Relaxed structures from a DFT study of these cases:
- an O vacancy near the interface of amorphous HfO2 on amorphous InGaZn4O7
- an O vacancy with 2 La in place of 2 Hf beside it near the interface of amorphous HfO2 on amorphous InGaZn4O7

They can include metastable forms and reference structures, such as a clean host or a free molecule. Learned potentials proposed many of the starting structures, and made any amorphous part.

A periodic cell (Ga11Hf38In11La2O156Zn44), relaxed in r2SCAN:
262
Lattice="11 0 0 0 11 0 0 0 26.5684" pbc="T T T"
O 4.37 8.594 0.219
O 10.945 7.103 0.564
O 2.961 6.451 0.663
O 9.711 9.473 0.836
In 1.443 2.486 0.862
O 6.76 8.926 0.93
Zn 0.167 10.746 1.048
Zn 7.342 7.068 1.114
O 6.174 5.514 1.3
Zn 5.901 1.765 1.45
O 1.279 4.452 1.488
Zn 2.845 8.319 1.523
O 1.846 9.918 1.532
O 5.163 10.955 1.527
In 7.985 10.467 1.586
O 10.843 1.536 2.01
Zn 4.432 5.976 1.977
Zn 3.315 0.024 2.161
Zn 10.164 7.913 2.19
O 7.799 1.413 2.264
O 2.622 1.824 2.466
Zn 5.537 9.088 2.542
O 5.378 3.226 2.556
O 8.886 4.096 2.663
Zn 6.912 4.337 2.694
Ga 9.287 2.333 2.764
O 8.423 7.235 2.765
O 4.242 7.747 2.905
Zn 1.472 5.152 3.231
O 3.454 5.368 3.595
O 0.11 6.486 3.643
O 7.046 9.941 3.575
Zn 0.974 1.81 3.702
In 3.73 3.177 3.739
O 10.258 9.152 3.897
O 3.994 10.543 3.998
In 9.031 5.695 4.102
Zn 5.78 0.202 4.397
O 1.71 3.486 4.422
O 9.945 1.846 4.497
O 2.184 8.335 4.53
Zn 8.217 8.719 4.502
O 7.077 4.867 4.61
Ga 3.588 6.983 4.632
Zn 10.152 10.915 4.723
Ga 0.407 7.933 4.759
O 5.04 2.033 5.016
O 1.265 0.271 5.059
Ga 2.729 10.002 5.146
Zn 6.38 3.337 5.475
O 8.276 7.188 5.651
O 5.03 7.343 5.727
O 10.033 4.937 5.833
Zn 1.03 4.672 5.881
Zn 9.551 3.043 6.092
Zn 6.522 6.126 6.087
O 8.881 10.338 6.077
O 2.373 6.077 6.157
O 5.987 10.807 6.387
Ga 1.194 1.334 6.605
O 0.111 7.93 6.571
O 7.763 2.386 6.699
Zn 4.694 1.305 6.77
Zn 5.294 8.935 6.812
Ga 7.68 0.467 6.907
O 0.462 2.975 6.874
O 5.33 4.452 6.856
O 3.244 9.467 6.871
In 9.457 6.568 7.297
O 2.861 1.119 7.353
Zn 3.72 5.34 7.397
Zn 10.201 9.547 7.383
Zn 1.987 7.698 7.538
O 0.091 0.286 7.654
O 7.598 5.541 7.923
In 6.554 3.675 8.432
O 6.258 8.357 8.41
O 5.225 2.011 8.52
Ga 2.666 10.473 8.454
O 10.703 5.551 8.644
O 7.718 0.258 8.715
Zn 0.64 3.859 8.658
O 3.487 6.912 8.67
O 9.411 8.375 8.755
O 2.582 4.162 8.862
O 1.447 9.128 8.879
Zn 3.329 2.393 9.191
Ga 0.209 0.922 9.389
Zn 5.777 0.491 9.579
In 6.74 6.524 9.565
Zn 4.574 8.352 9.639
O 4.177 10.284 9.59
O 10.548 2.59 9.657
O 2.024 0.834 9.773
In 7.779 9.377 9.834
O 5.344 4.96 10.015
In 3.265 5.61 10.338
Zn 8.296 1.395 10.402
O 7.354 3.154 10.4
Ga 10.288 5.908 10.365
In 10.972 8.968 10.386
O 10.094 10.929 10.403
O 8.473 6.137 10.784
O 6.368 8.088 10.923
O 0.638 7.056 10.957
O 6.959 0.05 11.067
O 4.019 2.216 11.07
Zn 5.565 3.432 11.379
O 3.863 7.393 11.419
In 3.263 0.136 11.505
O 9.075 8.903 11.517
Zn 10.706 2.611 11.598
Zn 8.421 4.335 11.603
O 10.475 4.545 11.669
O 1.531 9.909 12.008
O 2.374 4.855 12.102
Zn 2.324 8.194 12.187
O 9.056 1.646 12.329
Zn 9.42 10.67 12.341
Zn 2.664 2.83 12.352
Zn 8.363 7.401 12.496
Ga 5.286 8.093 12.504
O 4.729 9.884 12.45
O 1.037 1.787 12.649
Zn 0.66 5.934 12.672
Zn 6.377 10.903 12.901
O 5.104 4.042 13.198
O 6.61 7.017 13.397
O 3.568 0.899 13.502
O 8.103 4.23 13.498
O 9.96 6.704 13.479
O 1.705 7.301 13.734
O 6.488 1.711 13.752
Ga 8.194 2.396 13.834
Zn 3.445 5.048 13.766
Zn 1.063 10.883 13.75
Zn 6.421 5.129 14.004
O 10.088 9.992 14.022
O 7.112 9.599 14.121
O 2.916 3.216 14.333
Zn 10.914 8.205 14.315
O 4.423 8.185 14.355
Zn 3.987 10.244 14.5
Hf 4.69 2.212 14.643
La 0.691 2.885 14.788
O 9.462 2.178 15.147
O 2.171 9.681 15.174
O 0.916 0.845 15.479
O 3.064 5.681 15.532
La 9.148 5.75 15.483
Hf 6.188 7.868 15.461
Hf 8.55 9.862 15.53
Hf 2.589 7.686 15.64
O 8.358 7.86 15.638
O 4.821 0.59 15.919
O 6.521 5.882 15.859
O 0.534 7.249 16.01
O 4.891 3.561 16.199
O 7.727 0.587 16.334
O 8.033 3.868 16.326
O 10.317 9.564 16.598
O 4.532 7.585 16.77
O 6.622 9.341 16.772
O 1.555 3.435 16.9
Hf 1.15 10.535 16.976
Hf 8.798 2.135 17.121
Hf 3.206 4.495 17.151
Hf 6.467 4.479 17.446
Hf 6.008 0.068 17.499
O 2.186 8.687 17.548
O 9.861 6.064 17.712
Hf 10.696 7.863 17.794
O 10.312 0.901 18.015
O 2.039 0.88 18.104
O 10.074 3.417 18.242
O 2.793 6.123 18.34
O 7.241 2.747 18.35
Hf 0.844 2.363 18.574
O 4.752 4.328 18.572
Hf 3.891 7.972 18.556
O 4.671 9.91 18.687
O 7.409 5.709 18.776
O 8.852 8.541 18.764
O 7.547 0.196 18.912
O 0.253 9.606 18.911
O 5.119 1.518 19.207
O 2.267 3.753 19.34
Hf 9.244 4.987 19.317
Hf 9.415 10.504 19.519
O 0.552 7.127 19.553
O 5.56 7.505 19.776
Hf 4.175 3.208 20.142
Hf 1.823 5.622 20.181
Hf 7.64 7.749 20.161
Hf 7.173 1.881 20.281
Hf 4.354 10.97 20.403
O 2.902 7.609 20.527
O 2.417 10.372 20.493
O 0.586 2.01 20.579
O 8.461 3.591 20.587
Hf 1.113 8.842 20.579
O 9.001 1.098 20.729
O 10.852 4.745 20.71
O 8.908 6.433 20.898
O 8.48 9.423 21.133
O 3.36 1.622 21.198
O 5.882 3.321 21.156
O 3.6 5.033 21.212
O 10.9 10.398 21.204
O 6.149 0.438 21.368
Hf 9.943 2.668 21.643
Hf 4.742 7.364 21.677
Hf 1.584 0.725 21.849
O 4.64 9.452 21.82
O 6.699 8.049 22.154
O 10.917 7.969 22.16
O 1.409 5.96 22.304
Hf 10.179 5.902 22.453
O 5.806 5.855 22.631
O 7.876 2.416 22.745
Hf 9.782 9.794 22.839
Hf 6.37 10.075 22.818
O 1.768 9.633 22.944
O 10.842 1.209 22.981
O 1.813 3.315 23.019
Hf 6.602 4.016 22.958
O 10.321 3.94 23.211
Hf 3.044 4.738 23.186
O 3.562 7.213 23.34
O 8.283 5.456 23.418
Hf 1.512 7.665 23.545
O 8.187 10.816 23.522
O 4.668 3.484 23.662
O 2.34 0.993 23.782
O 8.793 8.213 23.796
Hf 7.08 7.042 24.067
O 5.668 0.527 24.215
Hf 0.574 2.487 24.494
O 10.928 6.667 24.519
O 5.891 8.794 24.54
Hf 7.79 1.469 24.685
O 10.812 9.585 24.667
Hf 4.048 1.886 24.867
Zn 9.162 4.124 24.923
O 2.437 5.712 24.876
O 7.22 3.551 24.977
Hf 1.84 10.414 24.975
O 9.561 2.055 25.133
O 5.575 6.061 25.239
O 2.181 8.414 25.31
Hf 3.936 7.178 25.493
O 2.419 2.895 25.63
Hf 9.822 8.06 25.659
O 3.639 0.012 25.772
O 10.994 4.079 25.765
O 8.163 6.956 25.899
O 0.823 0.844 26.04
Hf 5.518 10.146 26.125
O 7.28 0.297 26.29
Zn 5.927 4.366 26.26
O 5.165 2.541 26.355
Hf 1.094 5.632 26.439

A periodic cell (Ga11Hf38In11La2O156Zn44), relaxed in r2SCAN:
262
Lattice="11 0 0 0 11 0 0 0 26.5684" pbc="T T T"
O 4.371 8.623 0.198
O 10.957 7.121 0.571
O 2.956 6.466 0.668
In 1.472 2.489 0.867
O 6.779 8.941 0.91
O 9.711 9.488 0.857
Zn 0.167 10.76 1.047
Zn 7.349 7.08 1.112
O 6.182 5.529 1.323
Zn 5.921 1.766 1.431
O 1.282 4.455 1.478
Zn 2.845 8.338 1.505
O 1.844 9.934 1.542
O 5.171 10.959 1.54
In 7.989 10.48 1.605
O 10.86 1.545 2.017
Zn 4.433 5.989 1.97
Zn 3.326 0.024 2.164
Zn 10.172 7.923 2.185
O 7.801 1.41 2.334
O 2.639 1.826 2.472
Zn 5.539 9.091 2.508
O 5.4 3.217 2.561
O 8.906 4.095 2.648
Zn 6.931 4.33 2.685
Ga 9.304 2.333 2.773
O 8.432 7.236 2.769
O 4.242 7.758 2.894
Zn 1.482 5.146 3.221
O 3.462 5.369 3.59
O 0.121 6.477 3.64
O 7.047 9.919 3.573
Zn 0.991 1.801 3.705
In 3.748 3.178 3.735
O 10.263 9.145 3.899
O 3.999 10.541 4.005
In 9.052 5.681 4.088
Zn 5.793 0.196 4.377
O 1.726 3.483 4.419
O 9.961 1.841 4.506
O 2.194 8.323 4.539
Zn 8.217 8.68 4.466
O 7.105 4.842 4.606
Ga 3.603 6.984 4.615
Zn 10.15 10.907 4.719
Ga 0.414 7.926 4.75
O 5.048 2.018 5.012
O 1.272 0.254 5.053
Ga 2.741 9.992 5.15
Zn 6.394 3.314 5.451
O 8.282 7.167 5.641
O 5.044 7.321 5.713
O 10.048 4.917 5.822
Zn 1.043 4.657 5.876
Zn 9.562 3.028 6.095
Zn 6.535 6.102 6.068
O 8.89 10.332 6.085
O 2.383 6.061 6.172
O 5.998 10.793 6.376
Ga 1.202 1.312 6.599
O 0.113 7.908 6.559
O 7.771 2.368 6.713
Zn 4.695 1.279 6.757
O 5.345 4.428 6.842
Zn 5.321 8.921 6.776
Ga 7.683 0.448 6.911
O 0.476 2.955 6.871
O 3.271 9.442 6.87
O 2.869 1.084 7.347
In 9.472 6.543 7.272
Zn 3.733 5.303 7.39
Zn 10.21 9.524 7.363
Zn 2.007 7.66 7.518
O 0.104 0.262 7.649
O 7.627 5.492 7.902
In 6.571 3.624 8.4
O 6.288 8.317 8.365
O 5.224 1.973 8.517
Ga 2.675 10.436 8.452
Zn 0.668 3.84 8.649
O 10.717 5.525 8.622
O 7.692 0.227 8.725
O 3.507 6.872 8.687
O 9.416 8.343 8.739
O 2.61 4.123 8.845
O 1.46 9.081 8.845
Zn 3.327 2.344 9.188
Ga 0.231 0.905 9.378
In 6.752 6.47 9.522
Zn 5.766 0.457 9.582
Zn 4.598 8.296 9.596
O 4.185 10.224 9.609
O 10.595 2.576 9.665
O 2.041 0.793 9.766
In 7.768 9.333 9.804
O 5.363 4.91 9.992
In 3.298 5.542 10.338
Ga 10.284 5.878 10.334
In 10.972 8.941 10.337
O 10.092 10.894 10.348
Zn 8.251 1.337 10.403
O 7.351 3.104 10.373
O 8.468 6.083 10.775
O 0.612 7.036 10.946
O 6.338 8.036 10.863
O 4.011 2.156 11.075
O 6.918 10.979 11.094
Zn 5.557 3.373 11.35
In 3.316 0.059 11.513
O 3.868 7.297 11.472
O 9.057 8.878 11.493
Zn 10.697 2.582 11.605
Zn 8.446 4.252 11.566
O 10.492 4.526 11.646
O 1.548 9.874 11.902
O 2.37 4.792 12.078
Zn 2.29 8.149 12.078
O 9.034 1.606 12.284
Zn 2.628 2.762 12.343
Zn 9.46 10.663 12.254
Zn 8.374 7.351 12.451
Ga 5.312 8.004 12.47
Zn 0.648 5.872 12.64
O 4.737 9.755 12.55
O 0.989 1.749 12.698
Zn 6.394 10.799 12.958
O 5.131 4.017 13.159
O 6.616 7.022 13.371
O 3.59 0.817 13.505
O 8.213 4.105 13.466
O 9.92 6.697 13.507
O 1.635 7.286 13.642
Zn 3.465 4.957 13.748
Zn 1.124 10.916 13.7
O 6.453 1.629 13.784
Ga 8.175 2.288 13.848
Zn 6.526 5.061 13.882
O 10.196 10.01 13.905
Zn 10.919 8.219 14.229
O 2.865 3.144 14.297
O 7.111 9.584 14.308
Zn 4.031 10.178 14.568
Hf 4.66 2.174 14.67
O 4.452 8.148 14.654
La 0.645 2.824 14.887
O 2.105 9.668 14.976
O 9.329 1.647 15.144
O 2.955 5.693 15.438
Hf 8.757 10.054 15.426
O 1.018 0.86 15.537
La 9.237 5.731 15.527
Hf 2.514 7.666 15.497
O 6.924 5.836 15.627
Hf 6.316 7.798 15.556
O 8.45 8.083 15.939
O 4.749 0.628 16.026
O 0.509 7.425 16.035
O 4.889 3.679 16.057
O 8.051 3.728 16.197
O 7.628 0.313 16.544
O 10.431 9.759 16.579
O 1.629 3.501 16.892
Hf 1.374 10.456 16.94
O 5.087 6.628 17
Hf 8.68 2.05 17.145
O 5.855 9.068 17.065
Hf 3.265 4.636 17.153
Hf 6.451 4.547 17.303
O 2.744 8.787 17.266
Hf 5.859 0.024 17.661
O 9.888 6.116 17.703
Hf 10.504 7.995 17.774
O 10.069 3.468 18.037
O 1.971 0.93 18.098
O 10.151 0.993 18.209
O 7.15 2.723 18.285
Hf 4.33 7.914 18.313
O 2.87 6.237 18.351
O 4.778 4.225 18.508
Hf 0.822 2.441 18.561
O 7.453 5.628 18.646
O 0.431 9.622 18.786
O 8.856 8.677 18.87
O 7.46 0.17 19.038
O 4.647 9.923 18.963
O 5.091 1.489 19.268
O 2.247 3.833 19.33
Hf 9.254 4.982 19.254
O 0.552 7.207 19.459
Hf 9.419 10.618 19.554
O 5.669 7.496 19.85
Hf 4.152 3.255 20.133
Hf 1.84 5.73 20.135
Hf 7.125 1.899 20.277
Hf 7.662 7.849 20.306
O 8.501 3.541 20.473
Hf 1.158 8.874 20.535
Hf 4.35 0.004 20.584
O 0.521 2.069 20.574
O 2.905 7.658 20.577
O 2.401 10.458 20.576
O 10.856 4.829 20.655
O 8.92 1.08 20.848
O 8.879 6.431 20.863
O 5.881 3.38 21.14
O 10.866 10.403 21.132
O 3.327 1.72 21.237
O 3.591 5.059 21.208
O 8.376 9.521 21.29
O 6.148 0.525 21.496
Hf 9.871 2.671 21.681
Hf 4.709 7.408 21.703
Hf 1.557 0.818 21.848
O 4.691 9.472 21.936
O 10.902 7.995 22.127
O 6.708 8.023 22.204
O 1.402 5.98 22.298
Hf 10.189 5.923 22.403
O 5.754 5.884 22.682
O 7.89 2.517 22.768
Hf 6.533 10.068 22.815
Hf 9.851 9.88 22.883
O 10.812 1.181 23.004
O 1.765 3.299 23.005
Hf 6.547 4.061 22.968
O 1.672 9.678 22.96
O 10.312 3.976 23.191
Hf 2.991 4.732 23.165
O 8.283 5.511 23.39
O 3.548 7.257 23.369
Hf 1.498 7.694 23.527
O 8.261 10.906 23.603
O 4.633 3.496 23.655
O 2.353 1.005 23.782
O 8.78 8.308 23.842
Hf 7.09 7.063 24.113
O 5.712 0.566 24.261
Hf 0.549 2.506 24.518
O 10.927 6.711 24.509
O 5.978 8.854 24.553
Hf 7.763 1.533 24.724
O 10.81 9.636 24.727
Hf 4.055 1.891 24.866
Zn 9.146 4.195 24.896
O 2.435 5.707 24.873
O 7.197 3.621 24.988
Hf 1.839 10.437 24.978
O 9.547 2.121 25.152
O 5.58 6.115 25.284
O 2.165 8.434 25.305
Hf 3.913 7.19 25.497
O 2.406 2.91 25.62
O 10.984 4.123 25.741
Hf 9.826 8.086 25.665
O 3.642 0.031 25.78
O 8.196 6.929 25.914
O 0.818 0.869 26.046
Hf 5.536 10.178 26.109
Zn 5.911 4.399 26.279
O 7.271 0.381 26.355
O 5.147 2.577 26.365
Hf 1.091 5.646 26.434

A periodic cell (Ga11Hf38In11La2O156Zn44), relaxed in r2SCAN:
262
Lattice="11 0 0 0 11 0 0 0 26.5684" pbc="T T T"
O 4.367 8.633 0.219
O 10.981 7.127 0.564
O 2.979 6.481 0.661
O 9.736 9.492 0.83
In 1.48 2.498 0.856
O 6.783 8.92 0.893
Zn 0.198 10.763 1.033
Zn 7.361 7.061 1.103
O 6.2 5.505 1.295
Zn 5.939 1.767 1.393
O 1.351 4.464 1.494
Zn 2.854 8.336 1.525
O 5.185 10.963 1.532
O 1.85 9.929 1.578
In 7.993 10.468 1.56
O 10.87 1.548 1.998
Zn 4.447 5.963 1.96
Zn 3.341 0.025 2.17
Zn 10.187 7.915 2.183
O 7.811 1.404 2.271
O 2.629 1.816 2.476
O 5.348 3.218 2.488
Zn 5.556 9.079 2.486
O 8.893 4.075 2.639
Zn 6.908 4.297 2.674
Ga 9.307 2.315 2.761
O 8.445 7.222 2.758
O 4.268 7.742 2.891
Zn 1.484 5.133 3.254
O 3.471 5.366 3.61
O 0.118 6.461 3.64
O 7.066 9.913 3.555
Zn 0.988 1.787 3.712
In 3.745 3.166 3.736
O 10.263 9.126 3.908
O 4.001 10.521 4.014
In 9.043 5.657 4.084
Zn 5.802 0.182 4.361
O 1.728 3.473 4.439
Zn 8.217 8.648 4.448
O 9.954 1.815 4.495
O 2.197 8.289 4.544
O 7.085 4.81 4.594
Ga 3.631 6.986 4.604
Ga 0.41 7.902 4.76
Zn 10.134 10.882 4.75
O 5.054 2.007 5.001
O 1.267 0.236 5.067
Ga 2.733 9.968 5.153
Zn 6.391 3.298 5.485
O 8.275 7.135 5.631
O 5.053 7.31 5.717
O 10.046 4.89 5.81
Zn 1.045 4.638 5.918
Zn 9.559 3.005 6.098
Zn 6.53 6.07 6.074
O 8.893 10.31 6.13
O 2.378 6.038 6.277
O 6.006 10.785 6.36
Ga 1.187 1.286 6.621
O 0.103 7.87 6.564
O 7.774 2.337 6.737
Zn 5.36 8.931 6.716
Zn 4.688 1.249 6.751
O 0.464 2.928 6.887
O 5.338 4.421 6.866
O 3.261 9.419 6.875
Ga 7.681 0.416 6.96
In 9.467 6.514 7.277
O 2.86 1.08 7.366
Zn 10.222 9.474 7.41
Zn 3.719 5.255 7.476
Zn 1.985 7.621 7.574
O 0.096 0.223 7.666
O 7.63 5.437 7.89
O 6.356 8.286 8.289
In 6.583 3.57 8.413
O 5.227 1.947 8.502
Ga 2.646 10.409 8.451
O 10.656 5.434 8.626
Zn 0.655 3.781 8.687
O 7.643 0.19 8.781
O 3.52 6.882 8.846
O 9.415 8.291 8.762
O 2.602 4.105 8.897
O 1.42 9.054 8.865
Zn 3.323 2.305 9.172
Ga 0.176 0.817 9.414
Zn 4.652 8.383 9.417
In 6.734 6.403 9.493
O 4.178 10.255 9.561
Zn 5.743 0.485 9.67
O 10.591 2.504 9.692
O 1.998 0.733 9.778
In 7.766 9.285 9.791
O 5.358 4.837 9.978
Ga 10.228 5.787 10.344
O 7.369 3.016 10.404
In 3.27 5.499 10.438
O 10.001 10.851 10.407
Zn 8.285 1.269 10.508
In 10.992 8.887 10.464
O 8.407 6.035 10.797
O 6.16 7.971 10.754
O 0.547 6.933 10.942
O 4.049 2.083 11.035
O 6.869 10.943 11.2
Zn 5.589 3.328 11.355
In 3.167 0.03 11.538
O 8.977 8.796 11.504
Zn 10.788 2.499 11.627
Zn 8.422 4.188 11.607
O 10.418 4.423 11.658
O 1.417 9.762 11.961
O 2.177 4.641 12.086
O 3.89 6.625 12.16
Zn 2.733 2.76 12.292
O 4.18 9.283 12.269
Ga 5.294 7.844 12.38
Zn 2.533 8.209 12.425
Zn 9.192 10.559 12.351
O 9.149 1.588 12.479
Zn 8.399 7.265 12.512
O 1.186 1.563 12.577
Zn 0.605 5.886 12.652
Zn 6.164 10.968 13.041
O 5.147 3.99 13.146
O 4.222 0.619 13.406
O 6.603 7.062 13.407
O 8.16 4.213 13.51
O 9.91 6.573 13.546
Zn 3.498 5.125 13.573
Zn 0.872 10.743 13.706
O 1.532 7.311 13.76
O 6.632 1.772 13.873
Zn 6.466 5.105 13.894
Ga 8.322 2.412 13.999
O 9.989 9.947 14.003
O 3.038 3.006 14.234
O 7.036 9.632 14.157
Zn 10.718 8.136 14.391
Hf 4.845 2.301 14.708
La 0.775 2.807 14.692
Zn 3.937 10.258 14.787
O 4.382 8.326 14.93
O 2.024 9.667 15.055
O 0.831 0.799 15.447
O 9.549 2.551 15.384
O 3.039 5.698 15.4
Hf 6.285 7.851 15.527
La 9.18 5.529 15.553
Hf 2.423 7.644 15.6
Hf 8.52 9.908 15.561
O 6.783 5.874 15.66
O 8.479 7.875 15.701
O 4.818 0.707 16.054
O 4.904 3.744 16.149
O 0.447 7.298 16.147
O 7.77 0.701 16.282
O 7.772 3.826 16.504
O 10.285 9.637 16.609
O 1.559 3.478 16.789
O 6.689 9.396 16.799
Hf 1.185 10.487 16.934
Hf 3.196 4.569 17.089
O 5.167 6.931 17.191
Hf 8.702 2.211 17.375
O 2.578 8.812 17.374
Hf 6.055 0.133 17.523
Hf 6.353 4.899 17.469
O 9.686 6.048 17.829
Hf 10.428 7.884 17.835
O 2.078 0.896 17.985
O 10.348 0.952 18.072
O 2.739 6.206 18.221
O 10.107 3.457 18.331
Hf 0.9 2.389 18.472
O 4.721 4.364 18.532
Hf 4.045 7.887 18.51
O 4.818 9.907 18.679
O 7.717 0.656 18.792
O 7.547 3.316 18.831
O 8.772 8.777 18.802
O 0.311 9.595 18.84
O 7.338 6.004 18.877
O 5.221 1.574 19.18
O 2.281 3.817 19.221
Hf 8.98 4.873 19.375
O 0.54 7.179 19.491
Hf 9.505 10.663 19.535
O 5.588 7.617 19.881
Hf 4.176 3.244 20.099
Hf 1.804 5.66 20.108
Hf 7.638 7.822 20.197
O 2.957 7.626 20.433
O 2.473 10.372 20.425
Hf 4.424 10.971 20.36
O 0.78 2.025 20.498
Hf 7.202 2.027 20.5
Hf 1.149 8.852 20.536
O 9.122 1.351 20.738
O 10.855 4.722 20.665
O 8.97 6.515 20.819
O 5.851 3.506 21.089
O 10.928 10.45 21.142
O 6.25 0.353 21.235
O 3.447 1.62 21.173
O 8.447 3.856 21.197
O 3.543 5.03 21.152
O 8.461 9.596 21.184
Hf 10.249 2.798 21.594
Hf 4.748 7.482 21.729
Hf 1.689 0.707 21.814
O 4.658 9.536 21.877
O 10.882 8.038 22.141
O 1.393 6.05 22.229
O 6.747 8.091 22.163
Hf 10.185 5.938 22.374
O 5.752 5.93 22.685
O 7.375 2.225 22.76
Hf 6.831 4.171 22.803
Hf 9.807 9.875 22.845
Hf 6.492 10.115 22.795
O 10.945 1.297 22.911
O 1.779 9.68 22.885
O 1.821 3.395 23.019
O 10.346 4.001 23.247
Hf 3.113 4.799 23.151
O 8.326 5.649 23.323
O 3.506 7.241 23.324
Hf 1.467 7.712 23.537
O 4.677 3.549 23.633
O 8.25 10.913 23.574
O 2.418 1.028 23.741
O 8.758 8.369 23.868
Hf 7.09 7.105 24.115
O 5.665 0.484 24.201
Hf 0.623 2.522 24.489
O 10.919 6.707 24.508
O 5.874 8.812 24.515
O 10.883 9.599 24.644
Hf 7.694 1.567 24.695
Hf 4.12 1.945 24.791
O 7.356 3.758 24.871
O 2.443 5.733 24.87
Hf 1.896 10.466 24.948
O 9.543 2.092 25.026
Zn 9.259 4.159 24.983
O 5.588 6.146 25.287
O 2.205 8.471 25.283
Hf 3.929 7.224 25.479
O 2.501 2.888 25.644
Hf 9.843 8.104 25.655
O 3.654 0.069 25.788
O 0.059 4.065 25.809
O 8.216 6.943 25.903
O 0.84 0.869 26.008
Hf 5.518 10.173 26.091
O 5.416 2.529 26.207
Zn 6.007 4.428 26.182
O 7.273 0.313 26.286
Hf 1.138 5.656 26.455
